Relaxed structures: Fm-3m LuS(100) on Fm-3m NaCl(100)

1 cell of LuS(100) on 1 of NaCl(100), with [01-1] along [011]; the film is strained by +4.0% and +4.0% in the plane and −0.9% along its normal. The learned potential PET-MAD placed the film on the substrate, for up to three pairs of terminations. DFT then relaxed up to 6 Å on each side of the interface, with the rest of the substrate held and the rest of the film rigid, and the same atoms of each slab alone.

The interface (7 Cl, 5 Lu, 7 Na and 5 S atoms), relaxed in r2SCAN+rVV10:
24
Lattice="3.9255 0 0 0 3.9255 0 0 0 44.8" pbc="T T F"
Cl 1.966 1.96 7.259
Na 0.003 3.925 7.365
Na 1.974 1.968 10.073
Cl 0.003 3.925 10.104
Na 0 0 12.871
Cl 1.963 1.963 12.871
Cl 0 0 15.647
Na 1.963 1.963 15.647
Na 0 0 18.423
Cl 1.963 1.963 18.423
Na 1.971 1.957 21.225
Cl 0.009 3.92 21.217
Cl 1.98 1.951 24.029
Na 0.016 3.914 23.998
S 0.023 3.912 26.701
Lu 1.986 1.949 26.893
S 1.988 1.948 29.449
Lu 0.025 3.911 29.403
Lu 1.991 1.946 32.062
S 0.028 3.909 32.062
S 1.992 1.949 34.686
Lu 0.029 3.911 34.74
Lu 1.994 1.944 37.23
S 0.033 3.909 37.506

The strained slab of Fm-3m LuS(100) alone (5 Lu and 5 S atoms), relaxed in r2SCAN+rVV10:
10
Lattice="3.9255 0 0 0 3.9255 0 0 0 24" pbc="T T F"
S 0.023 3.911 6.572
Lu 1.986 1.949 6.891
Lu 0.022 3.912 9.316
S 1.985 1.949 9.399
Lu 1.985 1.95 12.001
S 0.022 3.912 12.001
S 1.986 1.952 14.624
Lu 0.024 3.914 14.678
Lu 1.989 1.946 17.168
S 0.027 3.912 17.444
